Relaxed structures from a DFT study of the reaction Al(CH3)3(g) + H* → Al(CH3)2* + CH4(g) (exchange with a surface group; the molecule's C atom bonds to the surface group's H atom, and the rest of the molecule stays on the surface) at a surface N adatom on H-covered AlN(0001)-2×2 with N adatoms

They can include metastable forms and reference structures, such as a clean host or a free molecule. Learned potentials proposed many of the starting structures, and made any amorphous part.

A slab (Al49B3C3F9H24N51), relaxed in r2SCAN+rVV10 with the first 45 atoms held:
139
Lattice="10.7519 0 0 -5.3759 9.3114 0 0 0 27.5" pbc="T T F"
F 3.006 1.156 6
F 8.248 2.026 6
F -0.502 3.026 6
F -2.37 4.259 6
F 2.872 5.129 6
F 4.874 6.13 6
F 3.006 7.363 6
F -2.504 8.233 6
F -0.502 9.234 6
B 3.584 0 6.457
B -1.792 3.104 6.457
B 3.584 6.208 6.457
H 8.96 0 6.987
H 0.896 1.552 6.987
H 6.272 1.552 6.987
H 3.584 3.104 6.987
H 0.896 4.656 6.987
H 6.272 4.656 6.987
H -1.792 6.208 6.987
H -4.48 7.76 6.987
H 0.896 7.76 6.987
N 3.584 0 7.997
N 8.96 0 7.997
N 0.896 1.552 7.997
N 6.272 1.552 7.997
N -1.792 3.104 7.997
N 3.584 3.104 7.997
N 0.896 4.656 7.997
N 6.272 4.656 7.997
N -1.792 6.208 7.997
N 3.584 6.208 7.997
N -4.48 7.76 7.997
N 0.896 7.76 7.997
Al 1.792 0 8.585
Al 7.168 0 8.585
Al -0.896 1.552 8.585
Al 4.48 1.552 8.585
Al 1.792 3.104 8.585
Al 7.168 3.104 8.585
Al -0.896 4.656 8.585
Al 4.48 4.656 8.585
Al -3.584 6.208 8.585
Al 1.792 6.208 8.585
Al -0.896 7.76 8.585
Al 4.48 7.76 8.585
N 7.175 0.004 10.463
N 9.855 1.547 10.471
N 4.481 1.563 10.465
N 1.798 3.114 10.476
N 7.165 3.102 10.471
N 4.471 4.649 10.483
N -0.887 4.66 10.463
N -3.584 6.212 10.464
N 1.788 6.2 10.475
N -0.899 7.749 10.47
N 4.483 7.761 10.463
N -3.593 9.306 10.47
Al 3.586 0.007 11.067
Al 0.896 1.553 11.069
Al 6.264 1.555 11.087
Al -1.784 3.115 11.086
Al 3.591 3.095 11.118
Al 0.882 4.664 11.117
Al 6.268 4.655 11.068
Al -1.787 6.189 11.095
Al 3.584 6.222 11.098
Al 0.897 7.756 11.063
Al 6.257 7.76 11.105
Al 3.6 9.3 11.096
N 0.901 1.563 12.923
N 6.262 4.658 12.923
N 0.896 7.764 12.913
N 3.592 0.012 12.953
N 6.259 1.55 12.965
N -1.781 3.124 12.98
N 3.597 3.08 13.032
N 0.873 4.669 13.015
N -1.789 6.171 12.973
N 3.584 6.236 13.005
N 6.251 7.76 12.989
N 3.613 9.29 12.974
Al 1.79 0.014 13.543
Al -0.883 1.553 13.546
Al 7.161 3.115 13.543
Al 7.161 6.196 13.549
Al -0.896 7.746 13.509
Al 1.806 9.303 13.519
Al 1.766 3.101 13.56
Al 4.494 4.679 13.554
Al 1.775 6.242 13.592
Al 4.504 1.507 13.662
Al -0.907 4.653 13.727
Al 4.487 7.766 13.729
N -0.899 7.736 15.334
N 1.816 9.301 15.343
N 1.785 0.045 15.384
N -0.848 1.558 15.387
N 1.779 3.102 15.431
N 7.135 3.136 15.384
N 4.487 4.668 15.427
N 7.139 6.168 15.388
N 1.738 6.305 15.456
N 4.507 1.507 15.746
N -0.904 4.646 15.8
N 4.496 7.761 15.792
Al 3.563 3.143 15.869
Al 0.896 1.549 16.04
Al 6.273 4.656 16.04
Al 0.832 7.867 15.999
Al 6.487 1.531 16.15
Al 8.864 2.946 16.146
Al -4.294 7.764 16.144
Al -1.877 9.116 16.149
Al 8.885 0.159 16.162
Al 1.059 4.695 16.192
Al 3.47 6.088 16.195
Al -1.893 6.357 16.153
N 8.071 1.572 17.32
N -2.702 7.759 17.318
N 2.529 4.915 17.481
H 0.527 8.376 17.516
H 0.907 1.559 17.663
H 6.257 4.651 17.663
H 2.945 4.169 18.048
H 2.77 8.202 18.033
H -0.38 6.237 18.088
H 8.078 1.534 18.332
H -2.67 7.734 18.33
C 3.034 7.642 18.941
H 4.123 7.503 18.959
Al 2.03 5.912 19.137
C 0.029 5.963 19.072
H -0.409 4.996 19.348
H -0.389 6.714 19.75
H 2.791 8.333 19.756
H 3.823 4.658 20.539
H 2.295 3.78 20.586
C 2.736 4.784 20.595
H 2.527 5.197 21.587

A slab (Al49B3C3F9H24N51), relaxed in r2SCAN+rVV10 with the first 45 atoms held:
139
Lattice="10.7519 0 0 -5.3759 9.3114 0 0 0 27.5" pbc="T T F"
F 3.006 1.156 6
F 8.248 2.026 6
F -0.502 3.026 6
F -2.37 4.259 6
F 2.872 5.129 6
F 4.874 6.13 6
F 3.006 7.363 6
F -2.504 8.233 6
F -0.502 9.234 6
B 3.584 0 6.457
B -1.792 3.104 6.457
B 3.584 6.208 6.457
H 8.96 0 6.987
H 0.896 1.552 6.987
H 6.272 1.552 6.987
H 3.584 3.104 6.987
H 0.896 4.656 6.987
H 6.272 4.656 6.987
H -1.792 6.208 6.987
H -4.48 7.76 6.987
H 0.896 7.76 6.987
N 3.584 0 7.997
N 8.96 0 7.997
N 0.896 1.552 7.997
N 6.272 1.552 7.997
N -1.792 3.104 7.997
N 3.584 3.104 7.997
N 0.896 4.656 7.997
N 6.272 4.656 7.997
N -1.792 6.208 7.997
N 3.584 6.208 7.997
N -4.48 7.76 7.997
N 0.896 7.76 7.997
Al 1.792 0 8.585
Al 7.168 0 8.585
Al -0.896 1.552 8.585
Al 4.48 1.552 8.585
Al 1.792 3.104 8.585
Al 7.168 3.104 8.585
Al -0.896 4.656 8.585
Al 4.48 4.656 8.585
Al -3.584 6.208 8.585
Al 1.792 6.208 8.585
Al -0.896 7.76 8.585
Al 4.48 7.76 8.585
N 7.172 0.003 10.464
N 9.856 1.542 10.47
N 4.479 1.562 10.463
N 1.798 3.114 10.475
N 7.161 3.095 10.47
N 4.476 4.649 10.474
N -0.888 4.663 10.465
N -3.583 6.216 10.463
N 1.791 6.197 10.483
N -0.896 7.756 10.47
N 4.479 7.763 10.463
N -3.587 9.308 10.471
Al 3.59 0.013 11.086
Al 6.253 1.547 11.096
Al 0.897 1.552 11.069
Al -1.787 3.109 11.068
Al 3.598 3.096 11.117
Al 0.884 4.657 11.117
Al 6.268 4.654 11.064
Al -1.785 6.202 11.087
Al 3.596 6.215 11.098
Al 0.898 7.756 11.069
Al 6.253 7.768 11.096
Al 3.592 9.299 11.105
N 0.903 1.562 12.923
N 6.275 4.658 12.913
N 0.903 7.754 12.923
N 3.597 0.021 12.98
N 6.239 1.536 12.974
N -1.785 3.117 12.954
N 3.607 3.09 13.014
N 0.869 4.655 13.031
N -1.787 6.196 12.965
N 3.608 6.223 13.004
N 6.239 7.774 12.974
N 3.595 9.292 12.991
Al 1.787 0.013 13.546
Al -0.883 1.556 13.544
Al 7.156 3.097 13.511
Al 7.154 6.216 13.517
Al -0.882 7.76 13.544
Al 1.802 3.08 13.56
Al 4.517 4.658 13.591
Al 1.804 6.232 13.554
Al 1.785 9.3 13.552
Al 4.483 1.542 13.729
Al -0.947 4.655 13.662
Al 4.483 7.768 13.729
N 7.148 3.092 15.337
N 7.148 6.222 15.34
N 1.774 0.045 15.386
N -0.854 1.567 15.385
N 1.795 3.091 15.429
N 1.797 6.223 15.425
N -0.854 7.749 15.385
N 1.773 9.269 15.391
N 4.588 4.658 15.453
N -0.948 4.657 15.747
N 4.476 1.542 15.801
N 4.476 7.771 15.803
Al 0.941 4.657 15.872
Al 0.894 1.55 16.041
Al 6.392 4.656 15.996
Al 0.894 7.761 16.041
Al 8.833 2.932 16.149
Al -1.918 6.382 16.149
Al -1.882 9.15 16.148
Al 8.87 0.165 16.15
Al 6.449 1.542 16.157
Al 3.534 3.266 16.195
Al 3.534 6.049 16.196
Al -4.303 7.774 16.157
N 8.07 1.544 17.321
N -2.681 7.773 17.321
N 2.983 4.655 17.471
H 6.966 4.655 17.518
H 0.902 1.559 17.662
H 0.899 7.744 17.663
H 2.131 4.652 18.042
H 5.745 2.841 18.193
H 5.781 6.487 18.227
H 8.037 1.557 18.333
H -2.713 7.762 18.333
H 4.369 2.076 19.028
C 5.062 2.929 19.05
C 5.053 6.408 19.045
H 4.356 7.254 18.973
Al 4.068 4.666 19.153
H 5.706 2.775 19.924
H 5.644 6.583 19.951
H 2.022 3.796 20.492
H 2.04 5.558 20.507
C 2.681 4.67 20.558
H 3.099 4.657 21.57

A slab (Al49B3C2F9H20N51), relaxed in r2SCAN+rVV10 with the first 45 atoms held:
134
Lattice="10.7519 0 0 -5.3759 9.3114 0 0 0 27.5" pbc="T T F"
F 3.006 1.156 6
F 8.248 2.026 6
F -0.502 3.026 6
F -2.37 4.259 6
F 2.872 5.129 6
F 4.874 6.13 6
F 3.006 7.363 6
F -2.504 8.233 6
F -0.502 9.234 6
B 3.584 0 6.457
B -1.792 3.104 6.457
B 3.584 6.208 6.457
H 8.96 0 6.987
H 0.896 1.552 6.987
H 6.272 1.552 6.987
H 3.584 3.104 6.987
H 0.896 4.656 6.987
H 6.272 4.656 6.987
H -1.792 6.208 6.987
H -4.48 7.76 6.987
H 0.896 7.76 6.987
N 3.584 0 7.997
N 8.96 0 7.997
N 0.896 1.552 7.997
N 6.272 1.552 7.997
N -1.792 3.104 7.997
N 3.584 3.104 7.997
N 0.896 4.656 7.997
N 6.272 4.656 7.997
N -1.792 6.208 7.997
N 3.584 6.208 7.997
N -4.48 7.76 7.997
N 0.896 7.76 7.997
Al 1.792 0 8.585
Al 7.168 0 8.585
Al -0.896 1.552 8.585
Al 4.48 1.552 8.585
Al 1.792 3.104 8.585
Al 7.168 3.104 8.585
Al -0.896 4.656 8.585
Al 4.48 4.656 8.585
Al -3.584 6.208 8.585
Al 1.792 6.208 8.585
Al -0.896 7.76 8.585
Al 4.48 7.76 8.585
N 7.171 0.009 10.466
N 9.852 1.545 10.475
N 4.484 1.558 10.465
N 1.797 3.107 10.464
N 7.163 3.095 10.475
N 4.478 4.646 10.471
N -0.895 4.663 10.462
N -3.58 6.214 10.468
N 1.788 6.202 10.476
N -0.902 7.755 10.473
N 4.485 7.769 10.462
N -3.586 9.305 10.475
Al 3.592 0.012 11.091
Al 0.896 1.549 11.067
Al 6.256 1.553 11.11
Al -1.787 3.115 11.084
Al 3.593 3.092 11.104
Al 0.879 4.651 11.095
Al 6.272 4.653 11.067
Al -1.783 6.199 11.106
Al 3.598 6.218 11.075
Al 0.892 7.764 11.061
Al 6.259 7.762 11.103
Al 3.59 9.301 11.105
N 0.897 1.552 12.919
N 6.275 4.657 12.919
N 0.892 7.771 12.911
N 3.6 0.026 12.993
N 6.244 1.551 13.004
N -1.78 3.127 12.98
N 3.596 3.083 12.993
N 0.867 4.644 12.977
N -1.777 6.192 12.996
N 3.609 6.229 12.966
N 6.248 7.76 12.99
N 3.589 9.291 12.996
Al 1.788 0.012 13.546
Al -0.883 1.555 13.543
Al 7.164 3.116 13.546
Al 4.496 4.655 13.545
Al 1.789 6.218 13.484
Al 7.161 6.197 13.549
Al 1.788 3.089 13.551
Al -0.88 7.766 13.557
Al 1.781 9.3 13.563
Al 4.475 1.559 13.733
Al -0.899 4.655 13.709
Al 4.481 7.761 13.709
N 1.778 6.237 15.302
N 1.778 0.028 15.387
N -0.861 1.553 15.386
N 1.775 3.066 15.397
N 7.155 3.132 15.387
N 4.523 4.654 15.392
N 7.152 6.178 15.391
N -0.847 7.767 15.416
N 1.764 9.273 15.421
N -0.895 4.661 15.809
N 4.478 7.764 15.808
N 4.472 1.57 15.867
Al 0.895 1.546 16.025
Al 6.278 4.653 16.025
Al 0.922 7.715 15.98
Al 8.871 2.946 16.147
Al 1.084 4.667 16.094
Al 3.484 6.053 16.094
Al -4.295 7.76 16.147
Al 8.873 0.164 16.156
Al 6.453 1.564 16.166
Al 3.461 3.321 16.2
Al -1.886 6.368 16.156
Al -1.889 9.163 16.166
N 8.069 1.555 17.34
N 2.629 4.764 17.327
N -2.687 7.761 17.34
H 1.095 7.404 17.638
H 0.89 1.519 17.652
H 6.295 4.64 17.652
H 8.091 1.566 18.353
H -2.708 7.748 18.354
Al 2.076 5.721 18.783
H -0.364 4.844 18.933
H 4.037 7.416 18.922
C 0.394 5.191 19.646
C 3.371 6.922 19.639
H -0.055 6.009 20.217
H 2.884 7.711 20.219
H 0.552 4.361 20.342
H 4.025 6.374 20.326
